Relaxed structures from a DFT study of Co(iPr-amd) adsorbed on Co/Si-terminated CoSi(100)

They can include metastable forms and reference structures, such as a clean host or a free molecule. Learned potentials proposed many of the starting structures, and made any amorphous part.

A slab (C8Co65H17N2Si64), relaxed in rev-vdW-DF2 with the first 64 atoms held:
156
Lattice="12.4992 0 0 0 12.4992 0 0 0 25" pbc="T T F"
Co 0 2.219 6
Co 6.25 2.219 6
Co 3.125 5.344 6
Co 9.374 5.344 6
Co 0 8.469 6
Co 6.25 8.469 6
Co 3.125 11.594 6
Co 9.374 11.594 6
Si 0.983 0 6.055
Si 7.232 0 6.055
Si 4.107 3.125 6.055
Si 10.357 3.125 6.055
Si 0.983 6.25 6.055
Si 7.232 6.25 6.055
Si 4.107 9.374 6.055
Si 10.357 9.374 6.055
Si 4.687 0.58 6.874
Si 10.937 0.58 6.874
Co 2.468 1.562 6.929
Co 8.718 1.562 6.929
Si 1.562 3.704 6.874
Si 7.812 3.704 6.874
Co 5.593 4.687 6.929
Co 11.842 4.687 6.929
Si 4.687 6.829 6.874
Si 10.937 6.829 6.874
Co 2.468 7.812 6.929
Co 8.718 7.812 6.929
Si 1.562 9.954 6.874
Si 7.812 9.954 6.874
Co 5.593 10.937 6.929
Co 11.842 10.937 6.929
Co 4.687 2.468 8.21
Co 10.937 2.468 8.21
Co 1.562 5.593 8.21
Co 7.812 5.593 8.21
Co 4.687 8.718 8.21
Co 10.937 8.718 8.21
Co 1.562 11.842 8.21
Co 7.812 11.842 8.21
Si 0.58 1.562 8.264
Si 6.829 1.562 8.264
Si 3.704 4.687 8.264
Si 9.954 4.687 8.264
Si 0.58 7.812 8.264
Si 6.829 7.812 8.264
Si 3.704 10.937 8.264
Si 9.954 10.937 8.264
Co 5.344 0 9.139
Co 11.594 0 9.139
Si 3.125 0.983 9.084
Si 9.374 0.983 9.084
Co 2.219 3.125 9.139
Co 8.469 3.125 9.139
Si 0 4.107 9.084
Si 6.25 4.107 9.084
Co 5.344 6.25 9.139
Co 11.594 6.25 9.139
Si 3.125 7.232 9.084
Si 9.374 7.232 9.084
Co 2.219 9.374 9.139
Co 8.469 9.374 9.139
Si 0 10.357 9.084
Si 6.25 10.357 9.084
Co 0.012 2.222 10.43
Co 6.25 2.211 10.428
Co 9.386 5.341 10.426
Co 3.132 5.353 10.427
Co 0.016 8.467 10.424
Co 6.279 8.459 10.413
Co 3.144 11.586 10.437
Co 9.387 11.588 10.423
Si 0.988 0.016 10.487
Si 7.235 0 10.483
Si 4.102 3.121 10.495
Si 10.355 3.128 10.494
Si 7.236 6.244 10.495
Si 0.984 6.262 10.506
Si 4.124 9.355 10.463
Si 10.36 9.366 10.491
Si 4.685 0.566 11.339
Si 10.934 0.581 11.296
Co 2.482 1.546 11.335
Co 8.726 1.538 11.305
Si 1.564 3.708 11.306
Si 7.81 3.692 11.301
Co 5.603 4.656 11.308
Co 11.855 4.667 11.313
Si 4.697 6.811 11.296
Si 10.949 6.821 11.305
Co 8.746 7.781 11.315
Si 1.57 9.944 11.309
Si 7.83 9.936 11.301
Co 5.63 10.908 11.294
Co 11.848 10.922 11.286
Co 2.468 7.831 11.352
Co 4.712 2.491 12.619
Co 10.977 2.495 12.613
Co 1.607 5.631 12.629
Co 7.856 5.604 12.614
Co 4.756 8.714 12.572
Co 10.998 8.741 12.62
Co 1.564 11.827 12.597
Co 7.849 11.858 12.599
Si 3.758 10.841 12.667
Si 6.826 1.526 12.817
Si 6.873 7.788 12.846
Si 9.971 10.932 12.833
Si 0.606 1.554 12.852
Si 3.734 4.677 12.856
Si 9.981 4.669 12.861
Si 0.643 7.814 12.908
Co 2.189 3.115 13.422
Co 8.441 3.065 13.403
Co 5.343 6.2 13.4
Co 11.589 6.213 13.409
Co 8.474 9.319 13.409
Si 0.027 10.34 13.402
Co 11.566 12.465 13.402
Si 9.457 0.948 13.465
Si 0.081 4.087 13.476
Si 6.329 4.063 13.474
Si 3.225 7.198 13.473
Si 9.476 7.193 13.48
Si 6.359 10.294 13.463
Co 5.33 12.416 13.469
Si 3.172 1.037 13.582
Co 2.236 9.323 13.624
Co 3.157 11.582 14.626
H 6.154 0.159 15.356
N 2.299 9.994 15.463
H 0.264 10.326 15.666
H 5.049 8.438 15.861
H 0.743 7.917 16.172
C 3.545 9.93 16.156
C 1.098 10.057 16.348
N 4.057 11.133 16.266
C 5.894 0.232 16.437
H 3.509 7.81 16.486
C 4.209 8.651 16.548
H 5.173 1.053 16.563
H 6.044 10.605 16.736
C 5.323 11.419 16.949
H 1.378 12.134 16.941
H 6.831 0.484 16.957
C 0.776 8.691 16.953
H 12.294 8.725 17.448
C 1.169 11.158 17.403
H 4.619 8.717 17.566
H 1.523 8.4 17.709
H 0.202 11.215 17.924
H 1.948 10.958 18.154
C 5.069 11.495 18.46
H 4.37 12.315 18.682
H 4.639 10.562 18.852
H 6.012 11.687 18.991

A slab (C8Co65H17N2Si64, net moment 0.6 μB), relaxed in rev-vdW-DF2 with the first 64 atoms held:
156
Lattice="12.4992 0 0 0 12.4992 0 0 0 25" pbc="T T F"
Co 0 2.219 6
Co 6.25 2.219 6
Co 3.125 5.344 6
Co 9.374 5.344 6
Co 0 8.469 6
Co 6.25 8.469 6
Co 3.125 11.594 6
Co 9.374 11.594 6
Si 0.983 0 6.055
Si 7.232 0 6.055
Si 4.107 3.125 6.055
Si 10.357 3.125 6.055
Si 0.983 6.25 6.055
Si 7.232 6.25 6.055
Si 4.107 9.374 6.055
Si 10.357 9.374 6.055
Si 4.687 0.58 6.874
Si 10.937 0.58 6.874
Co 2.468 1.562 6.929
Co 8.718 1.562 6.929
Si 1.562 3.704 6.874
Si 7.812 3.704 6.874
Co 5.593 4.687 6.929
Co 11.842 4.687 6.929
Si 4.687 6.829 6.874
Si 10.937 6.829 6.874
Co 2.468 7.812 6.929
Co 8.718 7.812 6.929
Si 1.562 9.954 6.874
Si 7.812 9.954 6.874
Co 5.593 10.937 6.929
Co 11.842 10.937 6.929
Co 4.687 2.468 8.21
Co 10.937 2.468 8.21
Co 1.562 5.593 8.21
Co 7.812 5.593 8.21
Co 4.687 8.718 8.21
Co 10.937 8.718 8.21
Co 1.562 11.842 8.21
Co 7.812 11.842 8.21
Si 0.58 1.562 8.264
Si 6.829 1.562 8.264
Si 3.704 4.687 8.264
Si 9.954 4.687 8.264
Si 0.58 7.812 8.264
Si 6.829 7.812 8.264
Si 3.704 10.937 8.264
Si 9.954 10.937 8.264
Co 5.344 0 9.139
Co 11.594 0 9.139
Si 3.125 0.983 9.084
Si 9.374 0.983 9.084
Co 2.219 3.125 9.139
Co 8.469 3.125 9.139
Si 0 4.107 9.084
Si 6.25 4.107 9.084
Co 5.344 6.25 9.139
Co 11.594 6.25 9.139
Si 3.125 7.232 9.084
Si 9.374 7.232 9.084
Co 2.219 9.374 9.139
Co 8.469 9.374 9.139
Si 0 10.357 9.084
Si 6.25 10.357 9.084
Co 0.013 2.219 10.427
Co 6.257 2.228 10.426
Co 3.139 5.344 10.423
Co 9.405 5.334 10.412
Co 0.011 8.462 10.425
Co 6.262 8.46 10.433
Co 3.136 11.597 10.429
Co 9.373 11.586 10.428
Si 0.98 0.007 10.494
Si 4.108 3.135 10.502
Si 10.363 3.122 10.494
Si 0.99 6.246 10.496
Si 7.249 6.227 10.457
Si 4.106 9.383 10.502
Si 10.357 9.375 10.485
Si 7.225 12.494 10.497
Si 4.688 0.584 11.304
Si 10.933 0.569 11.301
Co 2.48 1.546 11.312
Co 8.729 1.529 11.306
Si 1.573 3.702 11.307
Si 7.829 3.681 11.294
Co 5.599 4.699 11.347
Co 11.873 4.662 11.313
Si 4.688 6.812 11.306
Si 10.95 6.815 11.303
Co 2.485 7.781 11.328
Co 8.76 7.779 11.287
Si 7.801 9.941 11.333
Si 1.561 9.96 11.281
Co 5.601 10.917 11.338
Co 11.842 10.916 11.301
Co 4.731 2.509 12.625
Co 10.984 2.485 12.613
Co 1.632 5.623 12.623
Co 7.887 5.582 12.565
Si 6.888 7.713 12.639
Co 4.674 8.674 12.612
Co 10.967 8.739 12.608
Co 1.601 11.882 12.612
Co 7.836 11.86 12.622
Si 0.599 7.808 12.801
Si 9.946 10.895 12.847
Si 0.607 1.55 12.86
Si 6.862 1.554 12.856
Si 3.751 4.702 12.878
Si 10.005 4.669 12.853
Si 3.734 10.935 12.865
Co 5.313 0.001 13.419
Co 2.213 3.092 13.415
Co 8.476 3.072 13.399
Co 11.599 6.204 13.412
Co 2.192 9.357 13.352
Si 0.081 10.326 13.436
Co 11.566 12.441 13.401
Si 9.458 0.938 13.47
Si 3.206 0.969 13.474
Si 0.103 4.081 13.476
Si 6.36 4.056 13.463
Co 5.387 6.198 13.539
Si 9.482 7.18 13.48
Co 8.423 9.285 13.458
Si 3.205 7.184 13.601
Si 6.29 10.431 13.591
Co 6.226 8.45 14.571
H 1.099 7.15 15.232
H 7.332 6.018 15.328
N 5.423 6.741 15.444
N 3.116 7.068 15.462
H 7.585 8.383 15.928
H 1.895 9.425 15.864
C 4.265 6.955 16.138
C 1.782 7.265 16.092
C 6.697 6.358 16.16
H 1.629 5.17 16.646
C 1.555 8.686 16.612
H 5.956 4.387 16.685
C 7.41 7.594 16.721
H 0.476 8.848 16.763
H 8.434 7.324 17.028
C 6.607 5.165 17.113
C 1.363 6.155 17.059
H 7.612 4.729 17.216
H 0.268 6.185 17.162
C 4.259 7.024 17.642
H 6.909 8.079 17.568
H 2.064 8.905 17.562
H 5.221 7.357 18.032
H 3.49 7.711 17.999
H 6.247 5.415 18.118
H 4.048 6.031 18.066
H 1.792 6.25 18.065

A slab (C8Co65H17N2Si64), relaxed in rev-vdW-DF2 with the first 64 atoms held:
156
Lattice="12.4992 0 0 0 12.4992 0 0 0 25" pbc="T T F"
Co 0 2.219 6
Co 6.25 2.219 6
Co 3.125 5.344 6
Co 9.374 5.344 6
Co 0 8.469 6
Co 6.25 8.469 6
Co 3.125 11.594 6
Co 9.374 11.594 6
Si 0.983 0 6.055
Si 7.232 0 6.055
Si 4.107 3.125 6.055
Si 10.357 3.125 6.055
Si 0.983 6.25 6.055
Si 7.232 6.25 6.055
Si 4.107 9.374 6.055
Si 10.357 9.374 6.055
Si 4.687 0.58 6.874
Si 10.937 0.58 6.874
Co 2.468 1.562 6.929
Co 8.718 1.562 6.929
Si 1.562 3.704 6.874
Si 7.812 3.704 6.874
Co 5.593 4.687 6.929
Co 11.842 4.687 6.929
Si 4.687 6.829 6.874
Si 10.937 6.829 6.874
Co 2.468 7.812 6.929
Co 8.718 7.812 6.929
Si 1.562 9.954 6.874
Si 7.812 9.954 6.874
Co 5.593 10.937 6.929
Co 11.842 10.937 6.929
Co 4.687 2.468 8.21
Co 10.937 2.468 8.21
Co 1.562 5.593 8.21
Co 7.812 5.593 8.21
Co 4.687 8.718 8.21
Co 10.937 8.718 8.21
Co 1.562 11.842 8.21
Co 7.812 11.842 8.21
Si 0.58 1.562 8.264
Si 6.829 1.562 8.264
Si 3.704 4.687 8.264
Si 9.954 4.687 8.264
Si 0.58 7.812 8.264
Si 6.829 7.812 8.264
Si 3.704 10.937 8.264
Si 9.954 10.937 8.264
Co 5.344 0 9.139
Co 11.594 0 9.139
Si 3.125 0.983 9.084
Si 9.374 0.983 9.084
Co 2.219 3.125 9.139
Co 8.469 3.125 9.139
Si 0 4.107 9.084
Si 6.25 4.107 9.084
Co 5.344 6.25 9.139
Co 11.594 6.25 9.139
Si 3.125 7.232 9.084
Si 9.374 7.232 9.084
Co 2.219 9.374 9.139
Co 8.469 9.374 9.139
Si 0 10.357 9.084
Si 6.25 10.357 9.084
Co 0.007 2.228 10.427
Co 6.261 2.216 10.426
Co 3.154 5.334 10.413
Co 9.391 5.342 10.424
Co 0.019 8.461 10.437
Co 6.262 8.463 10.423
Co 3.126 11.585 10.428
Co 9.387 11.597 10.43
Si 7.23 0.004 10.494
Si 4.111 3.119 10.495
Si 10.358 3.137 10.506
Si 0.999 6.23 10.463
Si 7.235 6.242 10.491
Si 4.111 9.374 10.483
Si 10.363 9.39 10.488
Si 0.977 12.495 10.495
Si 4.686 0.567 11.301
Si 10.938 0.583 11.306
Co 2.478 1.531 11.308
Co 8.731 1.542 11.313
Si 1.573 3.686 11.296
Si 7.824 3.696 11.305
Co 5.621 4.656 11.315
Si 4.705 6.811 11.3
Si 10.945 6.819 11.309
Co 2.506 7.783 11.294
Co 8.723 7.798 11.286
Si 1.56 9.941 11.339
Si 7.809 9.955 11.296
Co 5.601 10.912 11.305
Co 11.857 10.92 11.335
Co 11.842 4.707 11.352
Co 4.731 2.479 12.614
Co 10.981 2.506 12.629
Co 1.631 5.589 12.572
Co 7.874 5.616 12.62
Co 4.725 8.733 12.599
Co 10.939 8.702 12.598
Co 1.587 11.865 12.62
Co 7.853 11.869 12.613
Si 0.633 7.716 12.667
Si 3.748 4.662 12.846
Si 6.847 7.807 12.833
Si 3.702 10.9 12.817
Si 6.856 1.544 12.861
Si 0.609 1.552 12.856
Si 10.017 4.689 12.908
Si 9.98 10.928 12.853
Co 2.218 3.075 13.4
Co 8.464 3.088 13.409
Co 5.349 6.194 13.409
Si 9.402 7.215 13.402
Co 8.442 9.34 13.402
Co 5.317 12.439 13.403
Co 11.564 12.489 13.422
Si 3.205 0.938 13.474
Si 9.456 0.962 13.476
Si 0.1 4.073 13.473
Si 6.352 4.068 13.48
Si 3.235 7.168 13.462
Co 2.205 9.29 13.468
Si 6.333 10.322 13.465
Co 11.61 6.199 13.624
Si 0.048 10.411 13.583
Co 0.036 8.456 14.627
H 3.037 9.523 15.356
N 11.674 6.869 15.462
H 9.641 7.208 15.668
H 1.918 5.293 15.868
H 10.11 4.798 16.179
C 0.421 6.795 16.155
C 10.475 6.938 16.35
N 0.943 7.993 16.261
C 2.784 9.587 16.439
H 0.37 4.675 16.482
C 1.074 5.511 16.55
H 2.066 10.408 16.577
H 2.931 7.457 16.719
C 2.213 8.271 16.942
H 10.766 9.015 16.937
C 10.148 5.575 16.958
H 3.724 9.831 16.956
C 10.553 8.041 17.402
H 9.166 5.615 17.453
H 1.479 5.573 17.571
H 10.892 5.283 17.715
H 9.587 8.105 17.924
H 11.332 7.839 18.152
C 1.967 8.336 18.455
H 1.273 9.158 18.687
H 1.534 7.403 18.843
H 2.913 8.52 18.982

A slab (C8Co65H17N2Si64), relaxed in rev-vdW-DF2 with the first 64 atoms held:
156
Lattice="12.4992 0 0 0 12.4992 0 0 0 25" pbc="T T F"
Co 0 2.219 6
Co 6.25 2.219 6
Co 3.125 5.344 6
Co 9.374 5.344 6
Co 0 8.469 6
Co 6.25 8.469 6
Co 3.125 11.594 6
Co 9.374 11.594 6
Si 0.983 0 6.055
Si 7.232 0 6.055
Si 4.107 3.125 6.055
Si 10.357 3.125 6.055
Si 0.983 6.25 6.055
Si 7.232 6.25 6.055
Si 4.107 9.374 6.055
Si 10.357 9.374 6.055
Si 4.687 0.58 6.874
Si 10.937 0.58 6.874
Co 2.468 1.562 6.929
Co 8.718 1.562 6.929
Si 1.562 3.704 6.874
Si 7.812 3.704 6.874
Co 5.593 4.687 6.929
Co 11.842 4.687 6.929
Si 4.687 6.829 6.874
Si 10.937 6.829 6.874
Co 2.468 7.812 6.929
Co 8.718 7.812 6.929
Si 1.562 9.954 6.874
Si 7.812 9.954 6.874
Co 5.593 10.937 6.929
Co 11.842 10.937 6.929
Co 4.687 2.468 8.21
Co 10.937 2.468 8.21
Co 1.562 5.593 8.21
Co 7.812 5.593 8.21
Co 4.687 8.718 8.21
Co 10.937 8.718 8.21
Co 1.562 11.842 8.21
Co 7.812 11.842 8.21
Si 0.58 1.562 8.264
Si 6.829 1.562 8.264
Si 3.704 4.687 8.264
Si 9.954 4.687 8.264
Si 0.58 7.812 8.264
Si 6.829 7.812 8.264
Si 3.704 10.937 8.264
Si 9.954 10.937 8.264
Co 5.344 0 9.139
Co 11.594 0 9.139
Si 3.125 0.983 9.084
Si 9.374 0.983 9.084
Co 2.219 3.125 9.139
Co 8.469 3.125 9.139
Si 0 4.107 9.084
Si 6.25 4.107 9.084
Co 5.344 6.25 9.139
Co 11.594 6.25 9.139
Si 3.125 7.232 9.084
Si 9.374 7.232 9.084
Co 2.219 9.374 9.139
Co 8.469 9.374 9.139
Si 0 10.357 9.084
Si 6.25 10.357 9.084
Co 0.021 2.223 10.425
Co 6.28 2.209 10.41
Co 3.138 5.333 10.437
Co 9.387 5.338 10.423
Co 0.011 8.472 10.429
Co 6.247 8.462 10.427
Co 3.132 11.604 10.427
Co 9.387 11.592 10.426
Si 0.984 0.014 10.505
Si 4.123 3.106 10.458
Si 10.367 3.121 10.491
Si 0.982 6.253 10.506
Si 7.231 6.251 10.482
Si 4.099 9.369 10.496
Si 10.355 9.382 10.493
Si 7.237 12.496 10.493
Si 4.702 0.56 11.291
Si 10.951 0.574 11.304
Co 8.747 1.537 11.308
Si 1.57 3.687 11.321
Si 7.823 3.692 11.296
Co 5.628 4.655 11.287
Co 11.865 4.655 11.33
Si 4.675 6.813 11.335
Si 10.937 6.838 11.279
Co 2.473 7.791 11.336
Co 8.718 7.792 11.299
Si 7.808 9.944 11.299
Si 1.563 9.96 11.304
Co 5.603 10.903 11.304
Co 11.856 10.92 11.312
Co 2.468 1.584 11.358
Co 4.759 2.462 12.562
Co 11.007 2.49 12.609
Co 1.553 5.541 12.625
Co 7.847 5.618 12.601
Co 4.709 8.736 12.62
Co 10.975 8.76 12.613
Co 1.605 11.887 12.627
Co 7.858 11.859 12.611
Si 3.757 4.58 12.669
Si 6.879 1.546 12.845
Si 9.972 4.686 12.781
Si 6.82 7.772 12.84
Si 0.633 1.584 12.907
Si 0.608 7.81 12.867
Si 3.735 10.929 12.856
Si 9.98 10.925 12.859
Co 11.563 6.234 13.348
Co 8.478 3.08 13.4
Si 9.458 7.203 13.435
Co 8.44 9.317 13.4
Co 2.189 9.374 13.418
Co 5.351 12.446 13.389
Co 11.587 12.466 13.413
Si 3.232 0.938 13.462
Si 9.475 0.954 13.467
Si 6.368 4.061 13.466
Co 5.311 6.163 13.454
Si 0.083 10.343 13.473
Si 6.331 10.312 13.466
Co 2.27 3.075 13.625
Si 0.067 4.055 13.593
Si 3.162 7.296 13.578
Co 3.104 5.342 14.598
H 10.382 3.778 15.121
H 4.834 2.5 15.362
N 12.379 3.974 15.438
N 2.205 3.687 15.586
H 4.558 5.149 15.581
C 11.005 3.958 16.015
H 10.898 6.137 15.993
C 0.995 3.948 16.174
H 3.729 1.435 16.262
C 4.281 2.385 16.303
H 11.098 1.829 16.419
H 9.414 5.322 16.52
C 3.344 3.547 16.576
C 4.083 4.887 16.601
C 10.513 5.293 16.588
C 10.744 2.747 16.911
H 3.461 5.72 16.971
H 5.009 2.322 17.128
H 9.658 2.648 17.059
H 4.994 4.852 17.22
H 2.928 3.353 17.572
H 10.779 5.46 17.642
C 0.901 4.226 17.657
H 11.21 2.821 17.904
H 12.433 4.656 17.908
H 1.671 4.94 17.974
H 1.028 3.307 18.25
